Relaxed structures: CuGa2 with Bi on 3 of 14 Ga sites

The cell and atoms relaxed within their starting symmetry. The learned potential PET-MAD chose the sites of any additives.

The crystal (Bi3Cu7Ga11), relaxed in r2SCAN:
21
Lattice="6.3622 0.0047 -0.2649 1.2823 6.9783 -0.2982 2.2221 1.8899 8.303" pbc="T T T"
Cu 7.293 6.926 0.196
Ga 4.008 1.534 0.379
Ga 6.821 4.545 0.72
Cu 4.972 6.214 1.233
Ga 4.335 3.75 1.636
Ga 1.779 0.92 1.905
Cu 2.543 5.529 2.076
Ga 6.898 7.115 2.602
Ga 1.821 3.221 2.896
Cu 6.117 4.756 3.271
Ga 4.312 6.454 3.758
Ga 5.589 2.41 3.867
Cu 3.766 4.102 4.355
Ga 8.202 5.702 4.411
Ga 3.109 1.791 4.959
Cu 7.553 3.452 5.113
Ga 5.715 5.028 5.878
Bi 8.389 8.009 6.051
Cu 4.971 2.792 6.428
Bi 5.358 7.394 7.425
Bi 2.759 4.071 7.678
